Relaxed structures: Pm-3n Nb3Ge(110) on P-3m1 Ba3MgNb2O9(11-20)

2 cells of Nb3Ge(110) on 1 of Ba3MgNb2O9(11-20), with [1-10] along [0001]; the film is strained by −2.6% and −2.8% in the plane and +2.4% along its normal. The learned potential PET-MAD placed the film on the substrate, for up to three pairs of terminations. DFT then relaxed up to 6 Å on each side of the interface, with the rest of the substrate held and the rest of the film rigid, and the same atoms of each slab alone.

The strained slab of Pm-3n Nb3Ge(110) alone (16 Ge and 48 Nb atoms), relaxed in r2SCAN+rVV10:
64
Lattice="7.0718 0 0 0 9.9798 0 0 0 26.88" pbc="T T F"
Nb 1.205 2.08 6.667
Nb 3.415 4.598 6.666
Nb 1.214 7.074 6.665
Nb 3.412 9.563 6.666
Nb 5.831 0.874 7.601
Nb 5.856 3.369 7.589
Nb 5.839 5.863 7.601
Nb 5.862 8.361 7.585
Nb 3.179 2.115 8.233
Nb 1.444 4.601 8.233
Nb 3.18 7.103 8.239
Nb 1.443 9.602 8.237
Ge 0.558 2.112 9.363
Ge 4.062 4.602 9.363
Ge 0.564 7.102 9.36
Ge 4.062 9.591 9.362
Nb 4.96 2.109 10.283
Nb 6.733 4.606 10.283
Nb 4.964 7.098 10.282
Nb 6.731 9.593 10.283
Nb 2.307 0.867 11.149
Nb 2.309 5.855 11.15
Nb 2.316 3.36 11.152
Nb 2.317 8.351 11.153
Nb 6.741 2.117 12.076
Nb 4.956 4.611 12.081
Nb 6.741 7.107 12.076
Nb 4.956 9.601 12.081
Ge 4.08 2.116 13.023
Ge 0.543 4.612 13.023
Ge 4.08 7.106 13.023
Ge 0.543 9.602 13.023
Nb 1.419 2.118 13.968
Nb 3.202 4.611 13.968
Nb 1.419 7.108 13.968
Nb 3.202 9.601 13.968
Nb 5.848 0.873 14.881
Nb 5.849 3.368 14.88
Nb 5.848 5.863 14.881
Nb 5.849 8.357 14.88
Nb 3.209 2.119 15.803
Nb 1.416 4.614 15.806
Nb 3.209 7.109 15.803
Nb 1.416 9.604 15.806
Ge 0.561 2.119 16.715
Ge 4.061 4.614 16.714
Ge 0.561 7.109 16.715
Ge 4.061 9.604 16.714
Nb 5.053 2.119 17.667
Nb 6.644 4.613 17.67
Nb 5.053 7.109 17.667
Nb 6.644 9.603 17.67
Nb 2.311 0.874 18.568
Nb 2.316 3.369 18.568
Nb 2.311 5.864 18.568
Nb 2.316 8.359 18.568
Nb 6.85 2.121 19.593
Nb 4.85 4.616 19.594
Nb 6.85 7.111 19.593
Nb 4.85 9.606 19.594
Ge 4.117 2.122 20.213
Ge 0.503 4.615 20.212
Ge 4.117 7.112 20.213
Ge 0.503 9.605 20.212

The interface (21 Ba, 16 Ge, 7 Mg, 62 Nb and 63 O atoms), relaxed in r2SCAN+rVV10:
169
Lattice="7.0718 0 0 0 9.9798 0 0 0 50.4" pbc="T T F"
O 4.806 4.136 7.408
O 2.356 5.951 7.487
O 0.17 2.381 7.695
Ba 2.38 3.408 8.416
Nb 5.79 3.184 8.583
O 4.673 1.572 8.681
Ba 4.766 6.402 8.743
O 2.204 8.438 8.697
O 0.069 5.145 8.817
Ba 0.015 0.077 8.89
Nb 1.397 6.604 8.871
Mg 3.486 9.957 9.063
O 4.799 4.097 10.142
O 7.027 7.564 10.117
O 2.245 0.911 10.203
O 4.769 9.073 10.203
O 2.428 5.938 10.251
O 6.997 2.426 10.359
Nb 1.239 1.742 11.649
Mg 3.589 4.96 11.646
Ba 7.038 4.958 11.614
Ba 4.705 1.726 11.652
O 2.304 3.313 11.664
O 4.804 6.685 11.673
Ba 2.358 8.35 11.742
Nb 5.828 8.313 11.659
O 0.001 9.942 11.665
O 2.307 0.854 13.063
O 0 2.495 13.102
O 4.765 4.136 13.141
O 2.307 5.844 13.141
O 0 7.485 13.102
O 4.765 9.126 13.063
Ba 0 0 14.542
Mg 3.536 0 14.542
O 4.765 1.708 14.542
Ba 2.356 3.327 14.542
Nb 5.804 3.327 14.542
O 0 4.99 14.542
Nb 1.267 6.653 14.542
Ba 4.716 6.653 14.542
O 2.307 8.271 14.542
O 4.765 4.136 15.944
O 2.307 5.844 15.944
O 2.307 0.854 16.021
O 0 2.495 15.982
O 0 7.485 15.982
O 4.765 9.126 16.021
O 0 0 17.423
Nb 1.267 1.663 17.423
Ba 4.716 1.663 17.423
O 2.307 3.282 17.423
Ba 0 4.99 17.423
Mg 3.536 4.99 17.423
O 4.765 6.698 17.423
Ba 2.356 8.316 17.423
Nb 5.804 8.316 17.423
O 2.307 0.854 18.824
O 4.765 9.126 18.824
O 0 2.495 18.863
O 4.765 4.136 18.902
O 2.307 5.844 18.902
O 0 7.485 18.863
Ba 0 0 20.304
Mg 3.536 0 20.304
O 4.765 1.708 20.304
Ba 2.356 3.327 20.304
Nb 5.804 3.327 20.304
O 0 4.99 20.304
Nb 1.267 6.653 20.304
Ba 4.716 6.653 20.304
O 2.307 8.271 20.304
O 0 2.495 21.744
O 4.765 4.136 21.705
O 2.307 5.844 21.705
O 0 7.485 21.744
O 2.307 0.854 21.783
O 4.765 9.126 21.783
O 4.771 6.715 23.147
Nb 1.262 1.679 23.206
Ba 4.708 1.694 23.173
O 2.312 3.278 23.19
Ba 0.001 4.961 23.155
Mg 3.557 4.96 23.171
Ba 2.362 8.335 23.18
Nb 5.818 8.347 23.154
O 0.018 9.93 23.185
O 4.828 4.119 24.531
O 0.004 2.44 24.55
O 4.794 9.095 24.628
O 2.26 0.851 24.672
O 0.008 7.47 24.712
O 2.422 5.776 24.87
O 4.741 1.724 25.869
O 0.055 4.945 25.877
Ba 4.743 6.543 25.86
Nb 5.812 3.315 26.009
Nb 1.196 6.665 26.047
Mg 3.565 9.963 26.003
O 2.236 8.283 26.059
Ba 7.055 0.048 26.158
Ba 2.312 3.313 26.161
O 4.729 4.288 27.237
O 7.061 2.404 27.321
O 0.813 6.541 27.944
Ge 3.719 1.897 28.782
Ge 3.859 7.151 28.754
Nb 4.433 4.552 29.245
Nb 6.726 2.198 29.283
Nb 6.488 7.13 29.343
Nb 4.514 9.536 29.378
Nb 1.862 5.788 29.816
Nb 1.938 0.799 30.416
Nb 2.077 3.345 30.429
Nb 2.109 8.261 30.474
Nb 6.418 4.552 31.105
Nb 6.462 9.529 31.109
Nb 4.806 2.076 31.207
Nb 4.741 7.008 31.256
Ge 0.272 2.082 32.193
Ge 3.865 4.538 32.164
Ge 0.273 7.047 32.151
Ge 3.869 9.552 32.17
Nb 2.937 2.075 33.047
Nb 1.149 4.57 33.078
Nb 2.93 7.043 33.072
Nb 1.145 9.553 33.086
Nb 5.595 0.807 33.96
Nb 5.622 3.313 33.987
Nb 5.62 5.786 33.999
Nb 5.603 8.3 33.998
Nb 1.189 2.055 34.896
Nb 2.974 4.55 34.901
Nb 1.189 7.045 34.896
Nb 2.974 9.54 34.901
Ge 3.85 2.055 35.844
Ge 0.315 4.55 35.843
Ge 3.85 7.045 35.844
Ge 0.315 9.54 35.843
Nb 6.511 2.057 36.788
Nb 4.728 4.549 36.789
Nb 6.511 7.047 36.788
Nb 4.728 9.539 36.789
Nb 2.081 0.809 37.684
Nb 2.083 3.305 37.685
Nb 2.081 5.799 37.684
Nb 2.083 8.295 37.685
Nb 4.702 2.058 38.641
Nb 6.501 4.551 38.619
Nb 4.702 7.048 38.641
Nb 6.501 9.541 38.619
Ge 0.318 2.057 39.504
Ge 3.863 4.553 39.489
Ge 0.318 7.047 39.504
Ge 3.863 9.543 39.489
Nb 1.272 4.552 40.457
Nb 1.272 9.542 40.457
Nb 2.912 2.058 40.599
Nb 2.912 7.048 40.599
Nb 5.644 0.802 41.345
Nb 5.634 3.319 41.348
Nb 5.644 5.792 41.345
Nb 5.634 8.309 41.348
Nb 3.043 4.559 42.248
Nb 3.043 9.549 42.248
Nb 0.997 2.059 42.323
Nb 0.997 7.049 42.323
Ge 0.392 4.554 43.02
Ge 0.392 9.544 43.02

The strained slab of Pm-3n Nb3Ge(110) alone (16 Ge and 48 Nb atoms), relaxed in r2SCAN+rVV10:
64
Lattice="7.0718 0 0 0 9.9798 0 0 0 28" pbc="T T F"
Ge 3.89 2.001 6.763
Ge 3.89 6.991 6.763
Nb 4.49 4.496 7.503
Nb 4.49 9.486 7.503
Nb 6.558 2.001 7.592
Nb 6.558 6.99 7.592
Nb 2.116 0.758 8.504
Nb 2.117 3.241 8.502
Nb 2.116 5.748 8.504
Nb 2.117 8.231 8.502
Nb 6.504 4.494 9.197
Nb 6.504 9.484 9.197
Nb 4.811 2 9.351
Nb 4.811 6.99 9.351
Ge 0.348 2 10.318
Ge 3.889 4.495 10.303
Ge 0.348 6.99 10.318
Ge 3.889 9.485 10.303
Nb 1.208 4.495 11.248
Nb 1.208 9.485 11.248
Nb 2.995 2 11.263
Nb 2.995 6.99 11.263
Nb 5.652 0.75 12.121
Nb 5.653 3.25 12.122
Nb 5.652 5.739 12.121
Nb 5.653 8.24 12.122
Nb 1.226 1.999 13.051
Nb 3.012 4.494 13.056
Nb 1.226 6.989 13.051
Nb 3.012 9.484 13.056
Ge 3.887 1.999 13.998
Ge 0.353 4.494 13.998
Ge 3.887 6.988 13.998
Ge 0.353 9.484 13.998
Nb 6.548 2.001 14.942
Nb 4.765 4.493 14.943
Nb 6.548 6.99 14.942
Nb 4.765 9.483 14.943
Nb 2.118 0.753 15.839
Nb 2.12 3.249 15.839
Nb 2.118 5.743 15.839
Nb 2.12 8.239 15.839
Nb 4.74 2.002 16.795
Nb 6.538 4.495 16.773
Nb 4.74 6.992 16.795
Nb 6.538 9.485 16.773
Ge 3.901 4.497 17.643
Ge 3.901 9.487 17.643
Ge 0.355 2.001 17.659
Ge 0.355 6.991 17.659
Nb 1.31 4.496 18.611
Nb 1.31 9.486 18.611
Nb 2.95 2.002 18.753
Nb 2.95 6.992 18.753
Nb 5.681 0.746 19.499
Nb 5.671 3.263 19.503
Nb 5.681 5.736 19.499
Nb 5.671 8.253 19.503
Nb 3.08 4.503 20.402
Nb 3.08 9.493 20.402
Nb 1.034 2.003 20.478
Nb 1.034 6.993 20.478
Ge 0.429 4.498 21.174
Ge 0.429 9.488 21.174

The interface (21 Ba, 16 Ge, 7 Mg, 62 Nb and 63 O atoms), relaxed in r2SCAN+rVV10:
169
Lattice="7.0718 0 0 0 9.9798 0 0 0 50.4" pbc="T T F"
O 4.806 4.136 7.521
O 2.356 5.951 7.6
O 0.17 2.381 7.808
Ba 2.38 3.408 8.528
Nb 5.79 3.184 8.696
O 4.673 1.572 8.793
O 2.204 8.438 8.81
O 0.069 5.145 8.93
Ba 4.766 6.402 8.856
Ba 0.015 0.077 9.003
Nb 1.397 6.604 8.984
Mg 3.486 9.957 9.176
O 7.027 7.564 10.229
O 2.245 0.911 10.316
O 4.799 4.097 10.255
O 4.769 9.073 10.316
O 2.428 5.938 10.364
O 6.997 2.426 10.472
Ba 7.038 4.958 11.727
Nb 1.239 1.742 11.762
Ba 4.705 1.726 11.765
O 2.304 3.313 11.777
Mg 3.589 4.96 11.759
O 4.804 6.685 11.786
Nb 5.828 8.313 11.772
O 0.001 9.942 11.777
Ba 2.358 8.35 11.855
O 2.307 0.854 13.175
O 0 2.495 13.214
O 0 7.485 13.214
O 4.765 9.126 13.175
O 4.765 4.136 13.254
O 2.307 5.844 13.254
Ba 0 0 14.655
Mg 3.536 0 14.655
O 4.765 1.708 14.655
Ba 2.356 3.327 14.655
Nb 5.804 3.327 14.655
O 0 4.99 14.655
Nb 1.267 6.653 14.655
Ba 4.716 6.653 14.655
O 2.307 8.271 14.655
O 2.307 0.854 16.134
O 0 2.495 16.095
O 4.765 4.136 16.056
O 2.307 5.844 16.056
O 0 7.485 16.095
O 4.765 9.126 16.134
O 0 0 17.536
Nb 1.267 1.663 17.536
Ba 4.716 1.663 17.536
O 2.307 3.282 17.536
Ba 0 4.99 17.536
Mg 3.536 4.99 17.536
O 4.765 6.698 17.536
Ba 2.356 8.316 17.536
Nb 5.804 8.316 17.536
O 2.307 0.854 18.937
O 4.765 9.126 18.937
O 0 2.495 18.976
O 4.765 4.136 19.015
O 2.307 5.844 19.015
O 0 7.485 18.976
Ba 0 0 20.417
Mg 3.536 0 20.417
O 4.765 1.708 20.417
Ba 2.356 3.327 20.417
Nb 5.804 3.327 20.417
O 0 4.99 20.417
Nb 1.267 6.653 20.417
Ba 4.716 6.653 20.417
O 2.307 8.271 20.417
O 4.765 4.136 21.818
O 2.307 5.844 21.818
O 2.307 0.854 21.896
O 0 2.495 21.857
O 0 7.485 21.857
O 4.765 9.126 21.896
Ba 2.364 8.336 23.244
Nb 1.258 1.701 23.307
Ba 4.707 1.68 23.282
O 2.309 3.282 23.282
Ba 0.001 4.973 23.304
Mg 3.566 4.965 23.285
O 4.786 6.693 23.268
Nb 5.829 8.298 23.295
O 7.067 9.974 23.283
O 2.352 5.946 24.59
O 7.029 2.477 24.686
O 2.235 0.888 24.774
O 4.777 4.135 24.798
O 7.019 7.526 24.777
O 4.772 9.099 24.751
Mg 3.495 9.953 25.976
O 4.668 1.693 26.114
O 0.079 5.026 26.08
Nb 1.418 6.559 26.061
Ba 7.051 9.968 26.121
Nb 5.802 3.252 26.187
Ba 4.792 6.53 26.192
O 2.233 8.346 26.153
Ba 2.35 3.295 26.619
O 2.485 5.791 27.281
O 0.02 2.261 27.435
O 4.875 4.229 27.539
Ge 4.168 1.833 29.343
Nb 6.884 2.016 29.43
Ge 0.575 4.546 29.447
Ge 0.517 9.411 29.38
Ge 4.271 6.965 29.455
Nb 4.942 4.367 29.604
Nb 4.947 9.439 30.042
Nb 6.92 6.953 30.091
Nb 2.401 3.2 30.914
Nb 2.319 0.721 31.006
Nb 2.446 5.674 31.045
Nb 2.396 8.193 31.004
Nb 5.148 1.948 31.848
Nb 6.693 4.439 31.914
Nb 6.726 9.429 31.92
Nb 5.136 6.937 31.963
Ge 0.638 1.968 32.896
Ge 4.14 4.428 32.881
Ge 0.646 6.929 32.89
Ge 4.143 9.453 32.873
Nb 3.283 1.96 33.747
Nb 1.512 4.436 33.748
Nb 3.279 6.942 33.771
Nb 1.506 9.45 33.756
Nb 5.925 0.704 34.696
Nb 5.924 3.199 34.697
Nb 5.925 5.694 34.696
Nb 5.924 8.189 34.697
Nb 1.496 1.948 35.612
Nb 3.281 4.443 35.607
Nb 1.496 6.938 35.612
Nb 3.281 9.433 35.607
Ge 4.155 1.948 36.554
Ge 0.62 4.443 36.555
Ge 4.155 6.938 36.554
Ge 0.62 9.433 36.555
Nb 6.814 1.947 37.5
Nb 5.031 4.445 37.499
Nb 6.814 6.937 37.5
Nb 5.031 9.435 37.499
Nb 2.387 0.703 38.4
Nb 2.389 3.198 38.4
Nb 2.387 5.693 38.4
Nb 2.389 8.188 38.4
Nb 5.014 1.949 39.346
Nb 6.834 4.444 39.341
Nb 5.014 6.939 39.346
Nb 6.834 9.434 39.341
Ge 0.616 1.95 40.178
Ge 4.157 4.444 40.18
Ge 0.616 6.939 40.178
Ge 4.157 9.433 40.18
Nb 3.222 1.95 41.285
Nb 1.552 4.446 41.282
Nb 3.222 6.939 41.285
Nb 1.552 9.436 41.282
Nb 5.925 0.707 42.006
Nb 5.924 3.205 42.003
Nb 5.925 5.697 42.006
Nb 5.924 8.194 42.003
Nb 1.369 1.951 42.92
Nb 3.408 4.442 42.922
Nb 1.369 6.941 42.92
Nb 3.408 9.432 42.922

The strained slab of Pm-3n Nb3Ge(110) alone (16 Ge and 48 Nb atoms), relaxed in r2SCAN+rVV10:
64
Lattice="7.0718 0 0 0 9.9798 0 0 0 26.88" pbc="T T F"
Ge 4.263 1.984 6.682
Ge 0.491 4.478 6.682
Ge 4.264 6.974 6.682
Ge 0.491 9.468 6.681
Nb 6.906 1.983 7.291
Nb 4.92 4.479 7.292
Nb 6.906 6.973 7.291
Nb 4.92 9.469 7.293
Nb 2.376 0.736 8.25
Nb 2.376 5.726 8.25
Nb 2.377 3.231 8.25
Nb 2.377 8.221 8.25
Nb 5.125 1.983 9.229
Nb 6.702 4.478 9.229
Nb 5.125 6.973 9.229
Nb 6.702 9.467 9.229
Ge 0.626 1.983 10.169
Ge 4.129 4.478 10.168
Ge 0.626 6.973 10.17
Ge 4.129 9.468 10.169
Nb 3.249 1.983 11.063
Nb 1.505 4.478 11.065
Nb 3.249 6.973 11.063
Nb 1.504 9.468 11.065
Nb 5.914 0.736 11.993
Nb 5.913 3.231 11.994
Nb 5.914 5.726 11.993
Nb 5.913 8.221 11.994
Nb 1.485 1.98 12.91
Nb 3.271 4.475 12.905
Nb 1.485 6.97 12.91
Nb 3.271 9.465 12.905
Ge 4.144 1.98 13.852
Ge 0.609 4.474 13.852
Ge 4.144 6.97 13.852
Ge 0.609 9.464 13.852
Nb 6.804 1.979 14.797
Nb 5.02 4.476 14.797
Nb 6.804 6.969 14.797
Nb 5.02 9.466 14.797
Nb 2.377 0.734 15.698
Nb 2.378 3.229 15.697
Nb 2.377 5.724 15.698
Nb 2.378 8.219 15.697
Nb 5.003 1.981 16.644
Nb 6.824 4.476 16.639
Nb 5.003 6.971 16.644
Nb 6.824 9.466 16.639
Ge 0.605 1.981 17.476
Ge 4.146 4.475 17.478
Ge 0.605 6.971 17.476
Ge 4.146 9.465 17.478
Nb 3.211 1.981 18.582
Nb 1.542 4.478 18.579
Nb 3.211 6.971 18.582
Nb 1.542 9.468 18.579
Nb 5.914 0.738 19.303
Nb 5.913 3.236 19.3
Nb 5.914 5.728 19.303
Nb 5.913 8.226 19.3
Nb 1.358 1.983 20.218
Nb 3.397 4.474 20.22
Nb 1.358 6.973 20.218
Nb 3.397 9.464 20.22
